Relaxed structures from a DFT study of these cases:
- H2 adsorbed on amorphous SiO2 with 4.1 OH per nm², carrying the product of O-H* + Mo(C6H6)2 → O-Mo(C6H6)(C6H6·H)*
- the reaction Mo(C6H6)(C6H6·H)* + H2 → MoH(C6H6)(C6H6·H)* + H* (with that H on an atom that held the fragment, and then MoC12H14 leaves to the gas) on amorphous SiO2 with 4.1 OH per nm², carrying the product of O-H* + Mo(C6H6)2 → O-Mo(C6H6)(C6H6·H)*
- the reaction Mo(C6H6)(C6H6·H)* + H2 → MoH(C6H6)* + C6H6·H2 on amorphous SiO2 with 4.1 OH per nm², carrying the product of O-H* + Mo(C6H6)2 → O-Mo(C6H6)(C6H6·H)*
- the reaction Mo(C6H6)(C6H6·H)* + H2 → Mo(C6H6·H)(H2)* + C6H6 (with further changes of bonds, with the co-reactant's H-H bond parted) on amorphous SiO2 with 4.1 OH per nm², carrying the product of O-H* + Mo(C6H6)2 → O-Mo(C6H6)(C6H6·H)*

They can include metastable forms and reference structures, such as a clean host or a free molecule. Learned potentials proposed many of the starting structures, and made any amorphous part.

A slab (12 C, 26 H, 1 Mo, 60 O and 29 Si atoms), relaxed in r2SCAN+rVV10 with the first 34 atoms held:
128
Lattice="12.0481 0 0 -0.1842 12.0409 0 0 0 30" pbc="T T F"
H 6.495 8.504 6
H 1.397 2.37 6.221
H 5.891 4.253 6.189
H 11.44 11.547 6.236
O 0.269 11.59 6.618
O 0.771 2.226 6.933
O 8.161 3.645 7.092
H 10.634 4.226 7.212
Si 6.606 3.958 7.436
Si 6.571 8.685 7.449
Si 0.771 0.764 7.654
O 7.192 10.182 7.744
H 2.94 4.14 7.884
Si 9.444 3.98 8.027
O 5.941 2.668 8.148
O 7.549 7.546 8.092
O 5.076 8.57 8.086
O 2.237 0.405 8.21
O 6.488 5.182 8.481
O 9.145 0.083 8.704
O 11.695 0.874 8.784
O 9.067 5.368 8.81
O 3.884 10.753 8.875
O 9.703 2.679 8.951
Si 7.654 6.183 8.968
Si 7.948 10.878 9
Si 3.326 0.06 9.346
Si 10.2 1.178 9.301
Si 4.285 9.267 9.312
O 8.806 9.659 9.647
O 2.968 8.441 9.835
O 6.863 11.426 10.101
O 5.329 9.28 10.562
O 2.308 11.819 10.685
Si 3.032 4.301 9.331
O 3.042 5.896 9.456
O 4.467 1.163 9.658
Si 5.365 2.507 9.657
O 4.399 3.745 9.996
O 1.827 3.604 10.159
O 7.324 6.416 10.538
Si 2.85 7.019 10.571
O 6.558 2.579 10.754
O 10.374 1.108 10.902
Si 9.185 9.472 11.223
O 1.401 6.772 11.258
O 11.748 3.302 11.534
O 4.126 7.035 11.589
O 10.648 10.037 11.553
O 9.053 3.193 11.717
Si 1.315 3.332 11.674
O 9.006 7.954 11.712
Si 7.107 11.495 11.702
Si 7.64 2.419 11.946
Si 10.468 2.394 11.894
Si 4.966 8.401 11.913
O 8.009 0.848 12.037
Si 7.664 7.072 11.973
Si 1.999 0.29 12.139
O 8.137 10.332 12.108
O 1.956 1.925 12.216
O 0.321 11.81 12.402
O 6.407 7.981 12.495
O 1.712 4.592 12.648
Si 1.176 6.139 12.745
O 5.853 11.366 12.714
O 3.994 9.272 12.861
Si 11.366 10.645 12.869
O 7.946 6.035 13.172
O 2.765 11.638 13.265
O 10.707 1.901 13.402
O 7.089 2.786 13.407
O 11.727 6.145 13.366
O 0.144 9.393 13.478
O 1.949 7.248 13.667
H 4.695 2.543 13.831
H 5.751 4.77 13.849
O 10.282 11.343 13.892
Si 3.376 10.292 13.954
Si 1.142 8.485 14.385
H 8.015 10.427 14.428
Si 5.958 11.324 14.364
Si 10.249 0.817 14.506
C 4.275 3.319 14.453
C 4.867 4.609 14.452
Si 8.288 6.4 14.745
O 9.73 7.167 14.749
Si 7.29 2.012 14.85
O 7.152 10.328 14.848
O 6.233 0.78 14.916
O 8.741 1.235 14.927
Si 11.22 6.565 14.883
O 2.288 9.516 14.881
O 4.578 10.719 14.936
H 7.124 8.307 15.155
H 2.795 2.009 15.344
C 3.239 2.995 15.341
C 4.443 5.606 15.338
H 4.926 6.571 15.364
O 7.161 7.367 15.386
O 0.186 7.726 15.454
O 8.493 5.07 15.617
O 11.225 0.864 15.8
H 7.823 4.316 15.761
O 11.248 5.291 15.879
O 6.976 3.085 15.968
H 10.345 4.943 16.005
C 2.702 4.054 16.147
C 3.298 5.321 16.155
H 11.147 1.629 16.372
Mo 4.939 3.789 16.64
H 1.854 3.868 16.79
H 2.902 6.087 16.808
H 4.109 8.988 17.124
H 4.197 8.676 17.792
H 5.116 1.265 18.265
H 2.906 2.41 18.325
H 7.171 2.661 18.341
H 7.01 5.135 18.282
C 5.045 2.333 18.426
C 3.8 3.011 18.44
H 4.769 6.199 18.377
C 6.207 3.128 18.474
C 6.122 4.541 18.457
C 4.836 5.123 18.477
H 2.756 4.823 18.935
C 3.718 4.349 19.144
H 3.819 4.285 20.238

A slab (12 C, 24 H, 1 Mo, 60 O and 29 Si atoms), relaxed in r2SCAN+rVV10 with the first 34 atoms held:
126
Lattice="12.0481 0 0 -0.1842 12.0409 0 0 0 30" pbc="T T F"
H 6.495 8.504 6
H 1.397 2.37 6.221
H 5.891 4.253 6.189
H 11.44 11.547 6.236
O 0.269 11.59 6.618
O 0.771 2.226 6.933
O 8.161 3.645 7.092
H 10.634 4.226 7.212
Si 6.606 3.958 7.436
Si 6.571 8.685 7.449
Si 0.771 0.764 7.654
O 7.192 10.182 7.744
H 2.94 4.14 7.884
Si 9.444 3.98 8.027
O 5.941 2.668 8.148
O 7.549 7.546 8.092
O 5.076 8.57 8.086
O 2.237 0.405 8.21
O 6.488 5.182 8.481
O 9.145 0.083 8.704
O 11.695 0.874 8.784
O 9.067 5.368 8.81
O 3.884 10.753 8.875
O 9.703 2.679 8.951
Si 7.654 6.183 8.968
Si 7.948 10.878 9
Si 3.326 0.06 9.346
Si 10.2 1.178 9.301
Si 4.285 9.267 9.312
O 8.806 9.659 9.647
O 2.968 8.441 9.835
O 6.863 11.426 10.101
O 5.329 9.28 10.562
O 2.308 11.819 10.685
Si 3.033 4.301 9.33
O 3.044 5.897 9.456
O 4.467 1.163 9.658
Si 5.365 2.506 9.657
O 4.399 3.745 9.996
O 1.827 3.604 10.158
O 7.323 6.416 10.538
Si 2.85 7.019 10.57
O 6.559 2.578 10.754
O 10.374 1.108 10.902
Si 9.184 9.472 11.224
O 1.399 6.77 11.253
O 11.749 3.3 11.533
O 4.125 7.036 11.589
O 10.646 10.038 11.553
O 9.054 3.193 11.716
Si 1.315 3.332 11.673
O 9.004 7.954 11.712
Si 7.106 11.496 11.701
Si 7.641 2.419 11.946
Si 10.468 2.394 11.894
Si 4.965 8.402 11.914
O 8.011 0.847 12.038
Si 7.663 7.072 11.972
Si 1.999 0.289 12.139
O 8.135 10.331 12.108
O 1.956 1.925 12.215
O 0.319 11.812 12.4
O 6.406 7.981 12.496
O 1.71 4.593 12.647
Si 1.172 6.14 12.741
O 5.851 11.368 12.712
O 3.994 9.273 12.863
Si 11.364 10.648 12.869
O 7.943 6.034 13.171
O 2.762 11.636 13.266
O 10.706 1.903 13.403
O 7.091 2.786 13.406
O 11.723 6.145 13.361
O 0.142 9.397 13.477
O 1.945 7.249 13.663
H 4.699 2.518 13.821
H 5.74 4.753 13.809
O 10.28 11.347 13.891
Si 3.375 10.291 13.958
C 4.273 3.3 14.432
C 4.857 4.594 14.413
Si 1.14 8.486 14.382
H 8.007 10.416 14.406
Si 5.956 11.324 14.362
Si 10.248 0.82 14.508
Si 8.286 6.397 14.744
O 9.727 7.166 14.748
O 7.151 10.328 14.844
O 6.235 0.78 14.915
O 8.742 1.242 14.933
Si 7.288 2.014 14.852
Si 11.218 6.564 14.879
O 2.286 9.512 14.882
O 4.577 10.722 14.936
H 7.118 8.301 15.151
H 2.794 1.996 15.332
C 3.234 2.982 15.32
C 4.423 5.601 15.283
H 4.897 6.57 15.293
O 7.157 7.362 15.386
O 0.184 7.725 15.45
O 8.493 5.067 15.616
O 11.226 0.865 15.8
H 7.82 4.315 15.761
O 11.249 5.289 15.874
O 6.967 3.088 15.967
H 10.347 4.939 16.001
C 2.689 4.048 16.109
C 3.277 5.32 16.101
H 11.135 1.62 16.384
Mo 4.926 3.808 16.616
H 2.872 6.091 16.742
H 1.839 3.867 16.75
H 5.126 1.318 18.296
H 2.901 2.434 18.312
H 6.97 5.214 18.256
H 4.714 6.249 18.312
C 5.04 2.388 18.43
H 7.162 2.743 18.352
C 3.786 3.049 18.421
C 6.088 4.611 18.427
C 4.794 5.175 18.428
C 6.191 3.2 18.471
H 2.715 4.855 18.877
C 3.681 4.398 19.101
H 3.774 4.354 20.197

A slab (6 C, 20 H, 1 Mo, 60 O and 29 Si atoms), relaxed in r2SCAN+rVV10 with the first 34 atoms held:
116
Lattice="12.0481 0 0 -0.1842 12.0409 0 0 0 30" pbc="T T F"
H 6.495 8.504 6
H 1.397 2.37 6.221
H 5.891 4.253 6.189
H 11.44 11.547 6.236
O 0.269 11.59 6.618
O 0.771 2.226 6.933
O 8.161 3.645 7.092
H 10.634 4.226 7.212
Si 6.606 3.958 7.436
Si 6.571 8.685 7.449
Si 0.771 0.764 7.654
O 7.192 10.182 7.744
H 2.94 4.14 7.884
Si 9.444 3.98 8.027
O 5.941 2.668 8.148
O 7.549 7.546 8.092
O 5.076 8.57 8.086
O 2.237 0.405 8.21
O 6.488 5.182 8.481
O 9.145 0.083 8.704
O 11.695 0.874 8.784
O 9.067 5.368 8.81
O 3.884 10.753 8.875
O 9.703 2.679 8.951
Si 7.654 6.183 8.968
Si 7.948 10.878 9
Si 3.326 0.06 9.346
Si 10.2 1.178 9.301
Si 4.285 9.267 9.312
O 8.806 9.659 9.647
O 2.968 8.441 9.835
O 6.863 11.426 10.101
O 5.329 9.28 10.562
O 2.308 11.819 10.685
Si 3.015 4.294 9.33
O 2.999 5.889 9.466
O 4.468 1.168 9.662
Si 5.365 2.517 9.668
O 4.389 3.754 9.989
O 1.815 3.575 10.152
O 7.335 6.415 10.543
Si 2.839 7.021 10.575
O 6.528 2.627 10.807
O 10.362 1.091 10.9
Si 9.197 9.483 11.217
O 1.398 6.788 11.287
O 10.683 10.005 11.501
O 11.744 3.267 11.551
O 4.127 7.031 11.577
O 9.057 3.192 11.726
Si 1.31 3.304 11.67
O 9.01 7.968 11.721
Si 7.109 11.497 11.706
Si 10.457 2.365 11.903
Si 4.956 8.403 11.908
O 7.983 0.865 12.015
Si 7.634 2.437 11.983
Si 7.663 7.096 11.966
Si 2.013 0.28 12.142
O 8.17 10.36 12.101
O 1.965 1.913 12.226
O 0.335 11.789 12.367
O 6.401 7.994 12.48
O 1.703 4.569 12.635
O 5.861 11.361 12.731
Si 1.171 6.108 12.751
Si 11.436 10.574 12.811
O 3.975 9.258 12.858
O 7.945 6.092 13.198
H 5.077 5.247 13.323
O 2.76 11.618 13.272
O 10.686 1.841 13.404
O 11.702 6.105 13.353
O 0.237 9.315 13.36
O 7.195 2.772 13.499
H 4.544 2.844 13.749
O 1.944 7.166 13.723
O 10.392 11.221 13.888
Si 3.366 10.273 13.963
C 4.618 4.963 14.264
Si 1.157 8.446 14.378
Si 5.935 11.351 14.384
Si 10.312 0.688 14.47
C 4.355 3.584 14.517
O 8.744 0.888 14.808
Si 8.162 6.544 14.76
H 8.032 10.792 14.847
O 6.21 0.808 14.945
Si 7.429 1.883 14.887
Si 11.275 6.481 14.894
O 9.729 6.891 14.941
O 2.284 9.484 14.888
O 7.154 10.396 14.895
O 4.571 10.706 14.934
H 7.26 8.664 15.036
H 4.87 6.91 15.197
C 4.48 5.907 15.311
O 7.226 7.721 15.277
O 0.122 7.753 15.425
O 7.741 5.281 15.716
O 11.253 0.801 15.779
H 3.323 2.172 15.76
C 3.764 3.172 15.793
H 8.243 4.427 15.774
O 11.555 5.163 15.803
Mo 5.859 4.205 15.922
H 2.023 4.475 16.035
O 7.52 2.894 16.095
H 11.212 1.611 16.291
C 2.987 4.261 16.515
C 3.951 5.436 16.516
H 4.675 2.91 16.562
H 11.76 5.304 16.73
H 3.936 6.112 17.363
H 2.791 3.951 17.545
H 5.404 4.301 17.538

A slab (12 C, 26 H, 1 Mo, 60 O and 29 Si atoms), relaxed in r2SCAN+rVV10 with the first 34 atoms held:
128
Lattice="12.0481 0 0 -0.1842 12.0409 0 0 0 30" pbc="T T F"
H 6.495 8.504 6
H 1.397 2.37 6.221
H 5.891 4.253 6.189
H 11.44 11.547 6.236
O 0.269 11.59 6.618
O 0.771 2.226 6.933
O 8.161 3.645 7.092
H 10.634 4.226 7.212
Si 6.606 3.958 7.436
Si 6.571 8.685 7.449
Si 0.771 0.764 7.654
O 7.192 10.182 7.744
H 2.94 4.14 7.884
Si 9.444 3.98 8.027
O 5.941 2.668 8.148
O 7.549 7.546 8.092
O 5.076 8.57 8.086
O 2.237 0.405 8.21
O 6.488 5.182 8.481
O 9.145 0.083 8.704
O 11.695 0.874 8.784
O 9.067 5.368 8.81
O 3.884 10.753 8.875
O 9.703 2.679 8.951
Si 7.654 6.183 8.968
Si 7.948 10.878 9
Si 3.326 0.06 9.346
Si 10.2 1.178 9.301
Si 4.285 9.267 9.312
O 8.806 9.659 9.647
O 2.968 8.441 9.835
O 6.863 11.426 10.101
O 5.329 9.28 10.562
O 2.308 11.819 10.685
Si 3.032 4.3 9.331
O 3.041 5.896 9.456
O 4.467 1.163 9.658
Si 5.365 2.507 9.657
O 4.399 3.745 9.995
O 1.826 3.603 10.159
O 7.324 6.417 10.538
Si 2.85 7.019 10.571
O 6.559 2.58 10.754
O 10.372 1.106 10.902
Si 9.187 9.473 11.223
O 1.401 6.772 11.258
O 11.749 3.297 11.537
O 4.126 7.035 11.588
O 10.65 10.037 11.551
O 9.054 3.192 11.722
Si 1.316 3.33 11.675
O 9.006 7.955 11.711
Si 7.107 11.495 11.701
Si 7.639 2.421 11.948
Si 10.469 2.39 11.898
Si 4.965 8.401 11.913
O 8.006 0.848 12.041
Si 7.664 7.074 11.971
Si 2.001 0.288 12.14
O 8.139 10.334 12.108
O 1.959 1.924 12.217
O 0.321 11.811 12.401
O 6.407 7.983 12.495
O 1.712 4.591 12.648
Si 1.175 6.138 12.744
O 5.851 11.364 12.711
O 3.993 9.271 12.862
Si 11.368 10.645 12.867
O 7.945 6.037 13.171
O 2.765 11.635 13.267
O 10.708 1.896 13.405
O 7.086 2.789 13.409
O 11.726 6.144 13.365
O 0.148 9.394 13.474
O 1.949 7.246 13.667
H 4.68 2.546 13.833
H 5.766 4.76 13.872
O 10.284 11.342 13.89
Si 3.377 10.289 13.958
Si 1.144 8.485 14.383
H 8.016 10.43 14.419
Si 5.957 11.323 14.361
Si 10.247 0.814 14.51
C 4.267 3.324 14.457
C 4.876 4.606 14.468
Si 8.288 6.406 14.743
O 9.731 7.169 14.748
O 7.155 10.332 14.846
O 6.23 0.78 14.912
O 8.738 1.236 14.929
Si 7.287 2.012 14.85
Si 11.221 6.566 14.882
O 2.289 9.511 14.883
O 4.581 10.717 14.936
H 7.126 8.316 15.142
H 2.758 2.035 15.329
C 3.218 3.012 15.335
C 4.464 5.603 15.361
H 4.963 6.56 15.394
O 7.163 7.378 15.381
O 0.186 7.728 15.451
O 8.485 5.077 15.618
O 11.212 0.862 15.811
H 7.815 4.326 15.76
O 11.256 5.296 15.882
O 6.979 3.081 15.975
H 10.362 4.932 16.011
C 2.694 4.073 16.146
C 3.313 5.328 16.174
H 11.042 1.569 16.437
Mo 4.925 3.766 16.646
H 1.837 3.894 16.78
H 2.927 6.093 16.834
H 9.453 2.949 17.302
H 10.026 3.094 17.757
H 5.051 1.204 18.224
H 2.858 2.384 18.281
H 7.124 2.568 18.338
H 6.999 5.045 18.317
C 4.995 2.269 18.401
C 3.76 2.968 18.416
H 4.777 6.144 18.437
C 6.166 3.046 18.473
C 6.102 4.462 18.484
C 4.827 5.065 18.512
H 2.739 4.783 18.946
C 3.692 4.291 19.151
H 3.784 4.199 20.244

A slab (12 C, 26 H, 1 Mo, 60 O and 29 Si atoms), relaxed in r2SCAN+rVV10 with the first 34 atoms held:
128
Lattice="12.0481 0 0 -0.1842 12.0409 0 0 0 30" pbc="T T F"
H 6.495 8.504 6
H 1.397 2.37 6.221
H 5.891 4.253 6.189
H 11.44 11.547 6.236
O 0.269 11.59 6.618
O 0.771 2.226 6.933
O 8.161 3.645 7.092
H 10.634 4.226 7.212
Si 6.606 3.958 7.436
Si 6.571 8.685 7.449
Si 0.771 0.764 7.654
O 7.192 10.182 7.744
H 2.94 4.14 7.884
Si 9.444 3.98 8.027
O 5.941 2.668 8.148
O 7.549 7.546 8.092
O 5.076 8.57 8.086
O 2.237 0.405 8.21
O 6.488 5.182 8.481
O 9.145 0.083 8.704
O 11.695 0.874 8.784
O 9.067 5.368 8.81
O 3.884 10.753 8.875
O 9.703 2.679 8.951
Si 7.654 6.183 8.968
Si 7.948 10.878 9
Si 3.326 0.06 9.346
Si 10.2 1.178 9.301
Si 4.285 9.267 9.312
O 8.806 9.659 9.647
O 2.968 8.441 9.835
O 6.863 11.426 10.101
O 5.329 9.28 10.562
O 2.308 11.819 10.685
Si 3.032 4.3 9.331
O 3.04 5.896 9.457
O 4.467 1.163 9.658
Si 5.365 2.507 9.658
O 4.399 3.745 9.995
O 1.826 3.602 10.159
O 7.323 6.417 10.538
Si 2.85 7.019 10.572
O 6.558 2.58 10.755
O 10.372 1.106 10.902
Si 9.186 9.473 11.223
O 1.4 6.772 11.259
O 11.749 3.297 11.537
O 10.65 10.036 11.55
O 4.126 7.035 11.588
O 9.054 3.191 11.721
Si 1.315 3.33 11.674
O 9.005 7.955 11.712
Si 7.107 11.495 11.701
Si 7.639 2.42 11.948
Si 10.469 2.39 11.898
Si 4.965 8.401 11.913
O 8.006 0.848 12.041
Si 7.664 7.073 11.972
Si 2.001 0.288 12.139
O 8.139 10.333 12.108
O 1.958 1.924 12.217
O 0.321 11.81 12.4
O 6.407 7.982 12.495
O 1.711 4.591 12.647
Si 1.175 6.138 12.745
O 5.851 11.362 12.711
O 3.992 9.271 12.861
Si 11.369 10.643 12.867
O 7.945 6.036 13.17
O 2.765 11.636 13.267
O 10.708 1.894 13.404
O 7.089 2.788 13.41
O 11.726 6.143 13.366
O 0.147 9.391 13.472
O 1.949 7.244 13.669
H 4.683 2.551 13.807
H 5.766 4.764 13.88
O 10.285 11.34 13.89
Si 3.376 10.289 13.958
C 4.27 3.318 14.444
Si 1.143 8.484 14.384
H 8.014 10.426 14.419
Si 5.956 11.321 14.361
Si 10.249 0.812 14.51
C 4.877 4.601 14.475
Si 8.286 6.403 14.743
O 9.729 7.165 14.749
O 7.154 10.329 14.846
O 6.231 0.778 14.911
O 8.74 1.232 14.929
Si 7.289 2.009 14.85
Si 11.22 6.565 14.883
O 2.287 9.513 14.882
O 4.579 10.717 14.936
H 7.121 8.311 15.141
H 2.762 2.016 15.296
C 3.222 2.993 15.317
C 4.46 5.587 15.378
H 4.955 6.546 15.42
O 7.16 7.373 15.38
O 0.184 7.728 15.452
O 8.483 5.073 15.618
O 11.213 0.861 15.81
H 7.813 4.322 15.762
O 11.256 5.294 15.883
O 6.98 3.075 15.978
H 10.362 4.931 16.013
C 2.691 4.044 16.138
C 3.308 5.3 16.183
H 11.041 1.567 16.438
Mo 4.921 3.737 16.645
H 1.832 3.856 16.766
H 2.917 6.056 16.85
H 9.438 2.939 17.308
H 10.01 3.078 17.766
H 5.028 1.148 18.199
H 2.839 2.336 18.251
H 7.105 2.506 18.341
C 4.974 2.212 18.382
C 3.742 2.915 18.398
H 6.988 4.982 18.364
C 6.147 2.985 18.473
C 6.086 4.401 18.506
C 4.813 5.007 18.532
H 4.768 6.088 18.475
H 2.721 4.725 18.943
C 3.671 4.229 19.15
H 3.752 4.122 20.243

A slab (12 C, 24 H, 1 Mo, 60 O and 29 Si atoms), relaxed in r2SCAN+rVV10 with the first 34 atoms held:
126
Lattice="12.0481 0 0 -0.1842 12.0409 0 0 0 30" pbc="T T F"
H 6.495 8.504 6
H 1.397 2.37 6.221
H 5.891 4.253 6.189
H 11.44 11.547 6.236
O 0.269 11.59 6.618
O 0.771 2.226 6.933
O 8.161 3.645 7.092
H 10.634 4.226 7.212
Si 6.606 3.958 7.436
Si 6.571 8.685 7.449
Si 0.771 0.764 7.654
O 7.192 10.182 7.744
H 2.94 4.14 7.884
Si 9.444 3.98 8.027
O 5.941 2.668 8.148
O 7.549 7.546 8.092
O 5.076 8.57 8.086
O 2.237 0.405 8.21
O 6.488 5.182 8.481
O 9.145 0.083 8.704
O 11.695 0.874 8.784
O 9.067 5.368 8.81
O 3.884 10.753 8.875
O 9.703 2.679 8.951
Si 7.654 6.183 8.968
Si 7.948 10.878 9
Si 3.326 0.06 9.346
Si 10.2 1.178 9.301
Si 4.285 9.267 9.312
O 8.806 9.659 9.647
O 2.968 8.441 9.835
O 6.863 11.426 10.101
O 5.329 9.28 10.562
O 2.308 11.819 10.685
Si 3.031 4.299 9.33
O 3.035 5.894 9.459
O 4.467 1.163 9.659
Si 5.365 2.508 9.659
O 4.399 3.747 9.994
O 1.827 3.593 10.154
O 7.322 6.417 10.537
Si 2.849 7.019 10.572
O 6.553 2.582 10.762
O 10.365 1.104 10.902
Si 9.186 9.471 11.223
O 1.399 6.775 11.259
O 11.745 3.297 11.525
O 4.126 7.035 11.587
O 10.65 10.03 11.557
O 9.049 3.19 11.724
Si 1.311 3.327 11.668
O 9.002 7.954 11.713
Si 7.106 11.494 11.7
Si 10.465 2.391 11.894
Si 4.964 8.401 11.914
Si 7.632 2.424 11.959
Si 7.661 7.071 11.972
Si 1.997 0.284 12.139
O 7.993 0.85 12.054
O 8.143 10.338 12.107
O 1.949 1.921 12.218
O 0.319 11.803 12.401
O 6.407 7.984 12.495
O 1.709 4.588 12.639
Si 1.175 6.136 12.744
O 5.844 11.345 12.7
O 3.989 9.27 12.862
Si 11.367 10.638 12.874
O 7.94 6.032 13.169
O 2.761 11.634 13.268
O 10.715 1.898 13.399
O 7.092 2.8 13.424
O 11.727 6.134 13.365
O 0.143 9.388 13.485
O 1.948 7.239 13.671
H 4.411 2.525 13.789
O 10.286 11.343 13.898
H 5.785 4.582 14.015
Si 3.372 10.287 13.958
Si 5.96 11.309 14.347
Si 1.143 8.476 14.391
H 8.012 10.407 14.414
Si 10.258 0.82 14.509
C 4.151 3.28 14.516
C 4.893 4.483 14.618
Si 8.283 6.396 14.741
O 9.729 7.151 14.747
O 7.149 10.308 14.835
O 6.261 0.764 14.889
O 8.756 1.251 14.94
Si 7.297 2.015 14.86
Si 11.219 6.552 14.881
O 2.285 9.51 14.885
O 4.577 10.724 14.934
H 7.116 8.311 15.124
H 2.391 2.227 15.264
C 3.012 3.108 15.359
O 7.169 7.378 15.379
O 0.183 7.713 15.454
O 8.466 5.065 15.617
C 4.628 5.458 15.593
H 5.269 6.322 15.695
O 11.242 0.871 15.797
H 7.792 4.325 15.792
O 11.241 5.274 15.874
O 6.966 3.055 16.012
H 10.337 4.933 16.008
C 2.678 4.116 16.278
H 11.142 1.627 16.38
C 3.559 5.229 16.488
Mo 4.825 3.394 16.676
H 1.805 3.999 16.904
H 3.941 0.457 16.951
H 3.346 5.939 17.274
H 6.296 0.947 17.366
C 4.197 1.295 17.589
C 5.538 1.534 17.863
H 2.187 1.891 18.064
C 3.179 1.904 18.521
C 5.956 2.703 18.576
H 7.011 2.915 18.671
C 3.65 3.335 18.659
H 2.913 4.091 18.893
C 4.998 3.633 18.992
H 5.287 4.571 19.446
H 3.1 1.361 19.476

A slab (12 H, 60 O and 29 Si atoms), relaxed in r2SCAN+rVV10 with the first 34 atoms held:
101
Lattice="12.0481 0 0 -0.1842 12.0409 0 0 0 30" pbc="T T F"
H 6.495 8.504 6
H 1.397 2.37 6.221
H 5.891 4.253 6.189
H 11.44 11.547 6.236
O 0.269 11.59 6.618
O 0.771 2.226 6.933
O 8.161 3.645 7.092
H 10.634 4.226 7.212
Si 6.606 3.958 7.436
Si 6.571 8.685 7.449
Si 0.771 0.764 7.654
O 7.192 10.182 7.744
H 2.94 4.14 7.884
Si 9.444 3.98 8.027
O 5.941 2.668 8.148
O 7.549 7.546 8.092
O 5.076 8.57 8.086
O 2.237 0.405 8.21
O 6.488 5.182 8.481
O 9.145 0.083 8.704
O 11.695 0.874 8.784
O 9.067 5.368 8.81
O 3.884 10.753 8.875
O 9.703 2.679 8.951
Si 7.654 6.183 8.968
Si 7.948 10.878 9
Si 3.326 0.06 9.346
Si 10.2 1.178 9.301
Si 4.285 9.267 9.312
O 8.806 9.659 9.647
O 2.968 8.441 9.835
O 6.863 11.426 10.101
O 5.329 9.28 10.562
O 2.308 11.819 10.685
Si 3.015 4.297 9.329
O 3.012 5.892 9.456
O 4.471 1.164 9.661
Si 5.362 2.516 9.667
O 4.387 3.751 9.988
O 1.812 3.586 10.153
O 7.314 6.423 10.531
Si 2.849 7.019 10.572
O 6.524 2.616 10.814
O 10.338 1.092 10.903
Si 9.199 9.467 11.214
O 1.407 6.781 11.275
O 11.732 3.271 11.536
O 10.682 9.994 11.502
O 4.137 7.025 11.572
Si 1.301 3.311 11.669
O 8.997 7.956 11.712
Si 7.106 11.483 11.702
O 9.039 3.181 11.76
Si 10.453 2.368 11.905
Si 4.961 8.397 11.91
Si 7.612 2.437 12.002
Si 7.653 7.076 11.964
Si 2.007 0.279 12.142
O 7.946 0.858 12.072
O 8.183 10.361 12.103
O 1.948 1.913 12.219
O 0.327 11.788 12.373
O 6.408 7.996 12.493
O 1.691 4.572 12.64
Si 1.17 6.121 12.748
O 5.859 11.297 12.715
Si 11.425 10.573 12.815
O 3.968 9.253 12.85
O 7.935 6.023 13.147
O 11.709 6.153 13.338
O 2.759 11.615 13.268
O 10.708 1.84 13.399
O 0.23 9.323 13.37
O 7.152 2.774 13.528
O 1.965 7.177 13.709
O 10.351 11.228 13.871
Si 3.357 10.264 13.958
Si 1.161 8.443 14.375
H 7.996 10.304 14.415
Si 5.954 11.23 14.36
Si 10.338 0.697 14.476
Si 8.263 6.391 14.714
O 9.7 7.16 14.728
Si 7.395 1.823 14.831
O 7.136 10.226 14.846
O 6.261 0.69 14.93
O 8.799 1.011 14.889
Si 11.198 6.571 14.855
O 2.278 9.488 14.888
O 4.567 10.671 14.937
H 7.007 8.219 15.175
O 7.111 7.283 15.393
O 0.142 7.747 15.422
O 8.524 5.045 15.567
O 11.324 0.774 15.752
H 7.849 4.388 15.809
O 11.254 5.293 15.841
H 10.367 4.93 15.997
H 11.498 1.631 16.146
O 7.219 2.827 16.102
H 6.987 2.451 16.953

A molecule (12 C, 14 H and 1 Mo atoms), relaxed in r2SCAN+rVV10:
27
pbc="F F F"
H -2.023 -1.781 0.81
Mo 0.387 0.279 -0.072
C 0.091 -1.914 0.472
C -1.097 -1.652 1.374
C -0.92 -0.192 1.735
C 0.328 0.24 2.228
C 1.494 -0.455 1.816
C 1.377 -1.547 0.92
H 0.021 -2.68 -0.291
H -1.152 -2.324 2.247
H -1.792 0.407 1.971
H 0.426 1.162 2.786
H 2.468 -0.117 2.135
H 2.269 -1.98 0.487
C -1.023 -0.228 -1.817
C -1.622 0.791 -1.068
C -0.911 2.002 -0.764
C 0.348 2.186 -1.373
C 0.955 1.152 -2.132
C 0.321 -0.096 -2.305
H -1.544 -1.167 -1.947
H -2.597 0.625 -0.629
H -1.378 2.791 -0.195
H 0.912 3.083 -1.161
H 1.969 1.284 -2.482
H 0.777 -0.879 -2.892
H 1.919 1.013 0.146
